Relaxed surfaces of HfScTi2N4 (R-3m)

Miller indices refer to the conventional cell with roughly a = 3.1 Å, c = 30.2 Å. A slab's termination, or an adsorbate's site, needn't be the most stable one. Unless it was free, the lattice is the bulk crystal's, which may come from another functional.

A (01-18) slab with OH added as an adsorbate (1 H, 8 Hf, 32 N, 1 O, 8 Sc and 16 Ti atoms), relaxed in RPBE with the first 32 atoms held:
66
Lattice="6.2517 0 0 0 12.4934 0 0 0 21.7005" pbc="T T F"
N 0 0.04 6.228
N 3.126 0.04 6.228
N 0 9.339 6.23
N 3.126 9.339 6.23
N 0 3.029 6.275
N 3.126 3.029 6.275
Sc 1.563 4.673 6.344
Sc 4.689 4.673 6.344
N 0 6.318 6.307
N 3.126 6.318 6.307
Hf 1.563 10.968 6.344
Hf 4.689 10.968 6.344
Ti 1.563 1.564 6.467
Ti 4.689 1.564 6.467
Ti 1.563 7.75 6.475
Ti 4.689 7.75 6.475
N 1.563 1.516 8.434
N 4.689 1.516 8.434
N 1.563 7.753 8.434
N 4.689 7.753 8.434
N 1.563 10.985 8.446
N 4.689 10.985 8.446
Sc 0 3.143 8.541
Sc 3.126 3.143 8.541
N 1.563 4.723 8.49
N 4.689 4.723 8.49
Hf 0 9.381 8.54
Hf 3.126 9.381 8.54
Ti 0 12.487 8.544
Ti 3.126 12.487 8.544
Ti 0 6.203 8.567
Ti 3.126 6.203 8.567
Ti 1.563 10.963 10.634
Ti 4.689 10.963 10.635
Sc 1.562 1.532 10.657
Sc 4.69 1.532 10.658
Ti 1.521 4.71 10.663
Ti 4.73 4.711 10.663
Hf 1.537 7.758 10.678
Hf 4.714 7.758 10.678
N 0 12.447 10.711
N 3.126 12.444 10.707
N 0 3.163 10.764
N 3.126 3.167 10.777
N 0 6.186 10.787
N 3.126 6.181 10.757
N 0 9.412 10.771
N 3.126 9.398 10.772
Ti 0.001 3.129 12.727
Ti 3.126 3.102 12.719
Ti 0 9.426 12.732
Ti 3.126 9.431 12.722
Sc 0.001 0.006 12.858
Sc 3.127 0.002 12.853
N 1.567 1.656 12.918
N 4.687 1.656 12.918
N 1.563 4.641 12.93
N 4.69 4.643 12.934
Hf 3.125 6.199 12.858
N 1.569 7.841 12.938
N 4.682 7.842 12.937
N 1.564 10.858 12.89
N 4.688 10.858 12.89
Hf 0 6.235 13.254
O 0.005 6.261 15.246
H 6.179 5.607 15.949

A (01-18) slab with OH added as an adsorbate (1 H, 8 Hf, 32 N, 1 O, 8 Sc and 16 Ti atoms), relaxed in RPBE with the first 32 atoms held:
66
Lattice="6.2517 0 0 0 12.4934 0 0 0 21.7005" pbc="T T F"
N 0 0.04 6.228
N 3.126 0.04 6.228
N 0 9.339 6.23
N 3.126 9.339 6.23
N 0 3.029 6.275
N 3.126 3.029 6.275
Sc 1.563 4.673 6.344
Sc 4.689 4.673 6.344
N 0 6.318 6.307
N 3.126 6.318 6.307
Hf 1.563 10.968 6.344
Hf 4.689 10.968 6.344
Ti 1.563 1.564 6.467
Ti 4.689 1.564 6.467
Ti 1.563 7.75 6.475
Ti 4.689 7.75 6.475
N 1.563 1.516 8.434
N 4.689 1.516 8.434
N 1.563 7.753 8.434
N 4.689 7.753 8.434
N 1.563 10.985 8.446
N 4.689 10.985 8.446
Sc 0 3.143 8.541
Sc 3.126 3.143 8.541
N 1.563 4.723 8.49
N 4.689 4.723 8.49
Hf 0 9.381 8.54
Hf 3.126 9.381 8.54
Ti 0 12.487 8.544
Ti 3.126 12.487 8.544
Ti 0 6.203 8.567
Ti 3.126 6.203 8.567
Ti 1.563 10.962 10.638
Ti 4.689 10.97 10.62
Sc 1.563 1.525 10.65
Sc 4.689 1.531 10.653
Ti 1.563 4.701 10.662
Ti 4.689 4.713 10.667
Hf 1.563 7.767 10.673
Hf 4.689 7.753 10.699
N -0.001 12.446 10.704
N 3.126 12.446 10.704
N 3.131 3.162 10.763
N 6.246 3.162 10.763
N 0 6.185 10.829
N 3.126 6.185 10.829
N 3.134 9.409 10.762
N 6.243 9.409 10.762
Ti 0.006 3.106 12.714
Ti 3.12 3.106 12.714
Ti 0.013 9.443 12.715
Ti 3.113 9.443 12.715
N 1.563 4.565 12.795
N 1.563 7.954 12.85
Sc 3.129 0.009 12.852
Sc 6.248 0.009 12.852
N 1.563 1.649 12.91
N 4.689 1.643 12.913
N 1.563 10.872 12.885
N 4.689 10.864 12.893
N 4.689 4.654 13.011
Hf 0.041 6.196 13.043
Hf 3.085 6.196 13.043
N 4.689 7.812 13.006
O 1.563 6.162 14.803
H 1.563 7.003 15.291

A (01-18) slab (8 Hf, 32 N, 8 Sc and 16 Ti atoms), relaxed in RPBE with the first 32 atoms held:
64
Lattice="6.2517 0 0 0 12.4934 0 0 0 21.7005" pbc="T T F"
N 0 0.04 6.228
N 3.126 0.04 6.228
N 0 9.339 6.23
N 3.126 9.339 6.23
N 0 3.029 6.275
N 3.126 3.029 6.275
Sc 1.563 4.673 6.344
Sc 4.689 4.673 6.344
N 0 6.318 6.307
N 3.126 6.318 6.307
Hf 1.563 10.968 6.344
Hf 4.689 10.968 6.344
Ti 1.563 1.564 6.467
Ti 4.689 1.564 6.467
Ti 1.563 7.75 6.475
Ti 4.689 7.75 6.475
N 1.563 1.516 8.434
N 4.689 1.516 8.434
N 1.563 7.753 8.434
N 4.689 7.753 8.434
N 1.563 10.985 8.446
N 4.689 10.985 8.446
Sc 0 3.143 8.541
Sc 3.126 3.143 8.541
N 1.563 4.723 8.49
N 4.689 4.723 8.49
Hf 0 9.381 8.54
Hf 3.126 9.381 8.54
Ti 0 12.487 8.544
Ti 3.126 12.487 8.544
Ti 0 6.203 8.567
Ti 3.126 6.203 8.567
Ti 1.563 10.963 10.634
Ti 4.689 10.963 10.634
Sc 1.563 1.529 10.659
Sc 4.688 1.529 10.659
Ti 1.563 4.677 10.657
Ti 4.689 4.676 10.657
Hf 1.563 7.786 10.66
Hf 4.689 7.786 10.66
N 0 12.443 10.712
N 3.126 12.443 10.712
N 0 3.157 10.768
N 3.126 3.156 10.768
N 0 6.18 10.753
N 3.126 6.18 10.754
N 0 9.415 10.768
N 3.126 9.415 10.768
Ti -0.001 3.11 12.733
Ti 3.126 3.109 12.733
Ti 0 9.418 12.726
Ti 3.127 9.418 12.725
Sc 0 0 12.857
Sc 3.126 -0.001 12.857
N 1.563 1.643 12.926
N 4.689 1.643 12.925
Hf 0 6.199 12.855
Hf 3.126 6.198 12.855
N 1.563 10.849 12.894
N 4.689 10.849 12.894
N 1.563 4.634 12.972
N 4.689 4.634 12.974
N 1.564 7.827 12.969
N 4.689 7.828 12.968
